Relaxed structures from a DFT study of cyclo[C(CH2CH3)CH2CH2CH2CH2CH] adsorbed on Mo(321)

They can include metastable forms and reference structures, such as a clean host or a free molecule. Learned potentials proposed many of the starting structures, and made any amorphous part.

A slab (C8H14Mo66), relaxed in rev-vdW-DF2 with the first 30 atoms held:
88
Lattice="9.9571 0 0 -1.9914 11.1768 0 0 0 25" pbc="T T F"
Mo 0 0 6
Mo 7.966 1.863 6
Mo 5.974 3.726 6
Mo 3.983 5.588 6
Mo 1.991 7.451 6
Mo 0 9.314 6
Mo 2.987 0.532 6.841
Mo 0.996 2.395 6.841
Mo 8.961 4.258 6.841
Mo 6.97 6.121 6.841
Mo 4.978 7.983 6.841
Mo 2.987 9.846 6.841
Mo 5.974 1.065 7.683
Mo 3.983 2.927 7.683
Mo 1.991 4.79 7.683
Mo 0 6.653 7.683
Mo 7.966 8.516 7.683
Mo 5.974 10.379 7.683
Mo 8.961 1.597 8.525
Mo 6.97 3.46 8.525
Mo 4.978 5.322 8.525
Mo 2.987 7.185 8.525
Mo 0.996 9.048 8.525
Mo -0.996 10.911 8.525
Mo 3.983 0.266 9.366
Mo 1.991 2.129 9.366
Mo 0 3.992 9.366
Mo 7.966 5.854 9.366
Mo 5.974 7.717 9.366
Mo 3.983 9.58 9.366
Mo 6.99 0.799 10.214
Mo 5.001 2.659 10.22
Mo 3.011 4.522 10.215
Mo 1.013 6.383 10.224
Mo -0.981 8.239 10.218
Mo 6.989 10.111 10.215
Mo 0.034 1.306 11.064
Mo 8.008 3.17 11.066
Mo 6.018 5.032 11.069
Mo 4.023 6.896 11.068
Mo 2.024 8.752 11.069
Mo 0.038 10.617 11.067
Mo 3.02 1.847 11.9
Mo 1.031 3.712 11.902
Mo -0.969 5.589 11.925
Mo 6.982 7.453 11.874
Mo 4.988 9.318 11.864
Mo 3.019 11.157 11.904
Mo 7.974 0.505 12.774
Mo 5.994 2.389 12.772
Mo 4.001 4.242 12.77
Mo 2.022 6.1 12.782
Mo 0.008 7.966 12.8
Mo 7.975 9.814 12.751
Mo 0.954 1.091 13.468
Mo 8.933 2.937 13.482
Mo 6.943 4.813 13.453
Mo 4.999 6.686 13.462
Mo 2.985 8.549 13.467
Mo 0.956 10.408 13.48
Mo 3.95 1.58 14.215
Mo 1.974 3.427 14.233
Mo 0.021 5.252 14.233
Mo 3.966 10.877 14.224
Mo 5.972 9.032 14.278
Mo 8.023 7.246 14.394
H 8.475 5.898 15.839
H -0.358 9.937 15.905
H 7.193 9.673 16.128
C 7.205 8.553 16.184
C -1.357 8.086 16.293
H 0.728 8.589 16.284
H 6.068 5.956 16.498
C -0.233 9.056 16.568
C 8.744 6.664 16.736
H 5.129 8.207 16.801
H -0.16 6.429 16.972
C 6.157 8.009 17.164
C 6.327 6.513 17.422
C 7.764 6.174 17.813
H 7.88 5.088 17.962
C -0.183 9.528 18.026
H 6.254 8.564 18.119
H 5.625 6.178 18.201
H 0.638 10.247 18.172
H -1.123 10.026 18.313
H -0.021 8.686 18.717
H 8.03 6.67 18.764

A slab (C8H14Mo66), relaxed in rev-vdW-DF2 with the first 30 atoms held:
88
Lattice="9.9571 0 0 -1.9914 11.1768 0 0 0 25" pbc="T T F"
Mo 0 0 6
Mo 7.966 1.863 6
Mo 5.974 3.726 6
Mo 3.983 5.588 6
Mo 1.991 7.451 6
Mo 0 9.314 6
Mo 2.987 0.532 6.841
Mo 0.996 2.395 6.841
Mo 8.961 4.258 6.841
Mo 6.97 6.121 6.841
Mo 4.978 7.983 6.841
Mo 2.987 9.846 6.841
Mo 5.974 1.065 7.683
Mo 3.983 2.927 7.683
Mo 1.991 4.79 7.683
Mo 0 6.653 7.683
Mo 7.966 8.516 7.683
Mo 5.974 10.379 7.683
Mo 8.961 1.597 8.525
Mo 6.97 3.46 8.525
Mo 4.978 5.322 8.525
Mo 2.987 7.185 8.525
Mo 0.996 9.048 8.525
Mo -0.996 10.911 8.525
Mo 3.983 0.266 9.366
Mo 1.991 2.129 9.366
Mo 0 3.992 9.366
Mo 7.966 5.854 9.366
Mo 5.974 7.717 9.366
Mo 3.983 9.58 9.366
Mo 6.993 0.799 10.22
Mo 4.997 2.656 10.221
Mo 3.001 4.517 10.217
Mo 1.013 6.388 10.212
Mo -0.975 8.252 10.216
Mo 6.994 10.114 10.217
Mo 0.047 1.312 11.068
Mo 7.997 3.172 11.066
Mo 6.013 5.025 11.068
Mo 4.019 6.888 11.062
Mo 2.029 8.751 11.066
Mo 0.043 10.626 11.072
Mo 0.994 3.728 11.843
Mo 3.016 1.861 11.921
Mo -0.978 5.591 11.871
Mo 6.999 7.443 11.898
Mo 5.012 9.297 11.9
Mo 3.023 11.169 11.907
Mo 7.997 0.517 12.767
Mo 5.998 2.372 12.793
Mo 3.988 4.214 12.784
Mo 1.984 6.07 12.777
Mo 0.009 7.956 12.765
Mo 7.989 9.835 12.773
Mo 8.973 2.97 13.449
Mo 0.99 1.128 13.48
Mo 6.965 4.83 13.471
Mo 4.942 6.668 13.461
Mo 2.953 8.526 13.469
Mo 0.975 10.401 13.476
Mo 7.917 7.173 14.202
Mo 5.93 9.026 14.225
Mo 3.978 10.871 14.229
Mo 4.01 1.498 14.296
Mo 1.989 3.451 14.34
Mo 0.076 5.301 14.327
H 3.931 5.127 15.808
H 0.16 6.485 15.967
H 2.479 7.05 16.002
H 3.113 0.854 16.205
C 1.043 4.398 16.258
C 2.371 3.74 16.478
H 0.219 3.753 16.6
C 3.54 4.692 16.749
C 0.814 5.847 16.692
H 4.422 2.018 16.77
C 3.471 1.515 17.04
C 2.066 6.684 16.961
H 4.38 4.122 17.178
H 1.395 2.012 17.35
C 2.373 2.519 17.392
H 1.785 7.575 17.546
H 0.155 5.833 17.577
C 3.137 5.854 17.662
H 3.71 0.816 17.856
H 4.017 6.484 17.874
H 2.509 2.853 18.442
H 2.763 5.476 18.632

A slab (C8H14Mo66), relaxed in rev-vdW-DF2 with the first 30 atoms held:
88
Lattice="9.9571 0 0 -1.9914 11.1768 0 0 0 25" pbc="T T F"
Mo 0 0 6
Mo 7.966 1.863 6
Mo 5.974 3.726 6
Mo 3.983 5.588 6
Mo 1.991 7.451 6
Mo 0 9.314 6
Mo 2.987 0.532 6.841
Mo 0.996 2.395 6.841
Mo 8.961 4.258 6.841
Mo 6.97 6.121 6.841
Mo 4.978 7.983 6.841
Mo 2.987 9.846 6.841
Mo 5.974 1.065 7.683
Mo 3.983 2.927 7.683
Mo 1.991 4.79 7.683
Mo 0 6.653 7.683
Mo 7.966 8.516 7.683
Mo 5.974 10.379 7.683
Mo 8.961 1.597 8.525
Mo 6.97 3.46 8.525
Mo 4.978 5.322 8.525
Mo 2.987 7.185 8.525
Mo 0.996 9.048 8.525
Mo -0.996 10.911 8.525
Mo 3.983 0.266 9.366
Mo 1.991 2.129 9.366
Mo 0 3.992 9.366
Mo 7.966 5.854 9.366
Mo 5.974 7.717 9.366
Mo 3.983 9.58 9.366
Mo 6.996 0.794 10.217
Mo 5.002 2.659 10.221
Mo 3.009 4.514 10.216
Mo 1.012 6.375 10.218
Mo -0.971 8.249 10.217
Mo 6.995 10.111 10.214
Mo 0.041 1.315 11.073
Mo 8.008 3.163 11.06
Mo 6.011 5.032 11.075
Mo 4.016 6.885 11.076
Mo 2.026 8.756 11.069
Mo 0.042 10.617 11.066
Mo 3.031 1.848 11.904
Mo 1.017 3.731 11.922
Mo -0.981 5.579 11.872
Mo 7 7.451 11.89
Mo 5.015 9.294 11.903
Mo 3.027 11.156 11.899
Mo 8.005 0.523 12.772
Mo 6.011 2.38 12.767
Mo 4.003 4.232 12.792
Mo 2.039 6.1 12.775
Mo 0.026 7.941 12.773
Mo 7.998 9.834 12.771
Mo 6.952 4.843 13.439
Mo 0.998 1.083 13.465
Mo 8.98 2.95 13.521
Mo 4.944 6.689 13.486
Mo 2.955 8.534 13.482
Mo 0.973 10.389 13.489
Mo 3.997 1.545 14.214
Mo 7.921 7.201 14.211
Mo 5.94 9.034 14.227
Mo 3.97 10.882 14.219
Mo 2.005 3.44 14.283
Mo -0.013 5.278 14.342
H 9.046 2.671 15.688
C 9.039 3.789 15.849
H 0.258 6.468 16.036
H 1.636 2.409 16.077
H 6.889 4.049 16.125
C 0.43 4.26 16.246
H 7.703 6.328 16.445
C 7.828 4.179 16.698
C 1.448 3.279 16.796
C 0.43 5.655 16.842
H 2.419 3.786 16.962
H 1.428 5.912 17.228
C 7.905 5.593 17.267
H 7.759 3.468 17.549
H 0.068 2.019 17.918
C -0.686 5.903 17.87
H 7.098 5.758 17.998
C 1.011 2.562 18.081
H -0.647 6.947 18.219
H 1.773 1.836 18.399
H -0.513 5.259 18.75
H 0.859 3.284 18.897

A slab (C8H14Mo66), relaxed in rev-vdW-DF2 with the first 30 atoms held:
88
Lattice="9.9571 0 0 -1.9914 11.1768 0 0 0 25" pbc="T T F"
Mo 0 0 6
Mo 7.966 1.863 6
Mo 5.974 3.726 6
Mo 3.983 5.588 6
Mo 1.991 7.451 6
Mo 0 9.314 6
Mo 2.987 0.532 6.841
Mo 0.996 2.395 6.841
Mo 8.961 4.258 6.841
Mo 6.97 6.121 6.841
Mo 4.978 7.983 6.841
Mo 2.987 9.846 6.841
Mo 5.974 1.065 7.683
Mo 3.983 2.927 7.683
Mo 1.991 4.79 7.683
Mo 0 6.653 7.683
Mo 7.966 8.516 7.683
Mo 5.974 10.379 7.683
Mo 8.961 1.597 8.525
Mo 6.97 3.46 8.525
Mo 4.978 5.322 8.525
Mo 2.987 7.185 8.525
Mo 0.996 9.048 8.525
Mo -0.996 10.911 8.525
Mo 3.983 0.266 9.366
Mo 1.991 2.129 9.366
Mo 0 3.992 9.366
Mo 7.966 5.854 9.366
Mo 5.974 7.717 9.366
Mo 3.983 9.58 9.366
Mo 6.995 0.798 10.219
Mo 5.002 2.659 10.222
Mo 3.008 4.513 10.216
Mo 1.012 6.38 10.215
Mo -0.978 8.248 10.212
Mo 6.995 10.111 10.218
Mo 0.043 1.309 11.072
Mo 8.012 3.171 11.072
Mo 6.007 5.032 11.068
Mo 4.024 6.89 11.069
Mo 2.028 8.754 11.065
Mo 0.042 10.612 11.067
Mo 3.024 1.853 11.916
Mo 1.028 3.726 11.906
Mo -0.995 5.585 11.852
Mo 6.997 7.444 11.883
Mo 5.013 9.298 11.896
Mo 3.023 11.156 11.9
Mo 7.992 0.514 12.767
Mo 6.002 2.378 12.773
Mo 3.99 4.242 12.795
Mo 2.025 6.092 12.762
Mo 0.011 7.921 12.779
Mo 7.991 9.827 12.766
Mo 0.986 1.08 13.458
Mo 8.961 2.972 13.479
Mo 6.959 4.854 13.46
Mo 4.957 6.682 13.478
Mo 2.951 8.53 13.479
Mo 0.969 10.381 13.476
Mo 3.995 1.548 14.214
Mo 5.929 9.04 14.208
Mo 3.966 10.874 14.225
Mo 1.941 3.481 14.34
Mo 0 5.272 14.332
Mo 7.979 7.161 14.273
H -0.913 8.253 15.833
H 1.585 2.375 15.929
H 8.627 2.827 15.868
C 1.147 4.594 16.276
H 2.033 5.219 16.462
C -0.138 5.347 16.503
H 0.983 7.194 16.715
C 1.332 3.165 16.763
H 7.703 4.953 16.842
H 7.865 7.192 16.786
C -1.107 7.703 16.795
C 8.753 3.066 16.953
C 0.049 6.744 17.094
C 8.684 4.572 17.174
H 0.167 1.423 17.343
H 2.228 3.102 17.4
C 0.122 2.519 17.458
H 7.91 2.561 17.451
H -1.198 8.516 17.532
H 0.168 6.648 18.195
H 8.735 4.752 18.271
H 0.196 2.734 18.539

A slab (C8H14Mo66), relaxed in rev-vdW-DF2 with the first 30 atoms held:
88
Lattice="9.9571 0 0 -1.9914 11.1768 0 0 0 25" pbc="T T F"
Mo 0 0 6
Mo 7.966 1.863 6
Mo 5.974 3.726 6
Mo 3.983 5.588 6
Mo 1.991 7.451 6
Mo 0 9.314 6
Mo 2.987 0.532 6.841
Mo 0.996 2.395 6.841
Mo 8.961 4.258 6.841
Mo 6.97 6.121 6.841
Mo 4.978 7.983 6.841
Mo 2.987 9.846 6.841
Mo 5.974 1.065 7.683
Mo 3.983 2.927 7.683
Mo 1.991 4.79 7.683
Mo 0 6.653 7.683
Mo 7.966 8.516 7.683
Mo 5.974 10.379 7.683
Mo 8.961 1.597 8.525
Mo 6.97 3.46 8.525
Mo 4.978 5.322 8.525
Mo 2.987 7.185 8.525
Mo 0.996 9.048 8.525
Mo -0.996 10.911 8.525
Mo 3.983 0.266 9.366
Mo 1.991 2.129 9.366
Mo 0 3.992 9.366
Mo 7.966 5.854 9.366
Mo 5.974 7.717 9.366
Mo 3.983 9.58 9.366
Mo 6.992 0.795 10.222
Mo 5.003 2.653 10.216
Mo 3.012 4.516 10.22
Mo 1.018 6.378 10.219
Mo -0.976 8.248 10.215
Mo 6.993 10.11 10.215
Mo 0.047 1.305 11.073
Mo 7.994 3.173 11.052
Mo 6.016 5.027 11.076
Mo 4.022 6.897 11.069
Mo 2.026 8.751 11.069
Mo 0.035 10.628 11.077
Mo 3.024 1.844 11.912
Mo 1.023 3.725 11.871
Mo -0.969 5.585 11.895
Mo 7.004 7.442 11.896
Mo 5.014 9.293 11.9
Mo 3.021 11.153 11.905
Mo 7.986 0.518 12.755
Mo 6.002 2.379 12.783
Mo 4.034 4.254 12.764
Mo 2.02 6.084 12.784
Mo 0.029 7.947 12.773
Mo 7.996 9.845 12.778
Mo 0.981 1.103 13.548
Mo 8.965 2.954 13.46
Mo 6.97 4.83 13.47
Mo 4.953 6.683 13.483
Mo 2.958 8.52 13.487
Mo 0.975 10.398 13.482
Mo 3.981 1.546 14.221
Mo 7.932 7.197 14.215
Mo 5.937 9.027 14.227
Mo 3.968 10.862 14.219
Mo 1.893 3.405 14.266
Mo -0.028 5.324 14.323
H 9.155 2.346 15.545
C 0.315 2.388 15.7
C 0.683 3.802 16.108
H 2.936 3.791 16.082
H -0.864 5.554 16.084
H 0.591 0.271 16.196
H 2.821 1.241 16.531
H 7.752 3.514 16.6
C 0.664 1.26 16.687
C -0.376 4.708 16.748
C 2.05 3.906 16.797
H 2.191 4.926 17.187
C 2.046 1.433 17.311
C 8.351 4.037 17.36
H -0.092 1.25 17.499
H 0.129 5.329 17.506
H 7.702 4.796 17.823
C 2.248 2.836 17.879
H 2.208 0.667 18.087
H 8.647 3.314 18.135
H 3.252 2.934 18.324
H 1.516 3.016 18.689
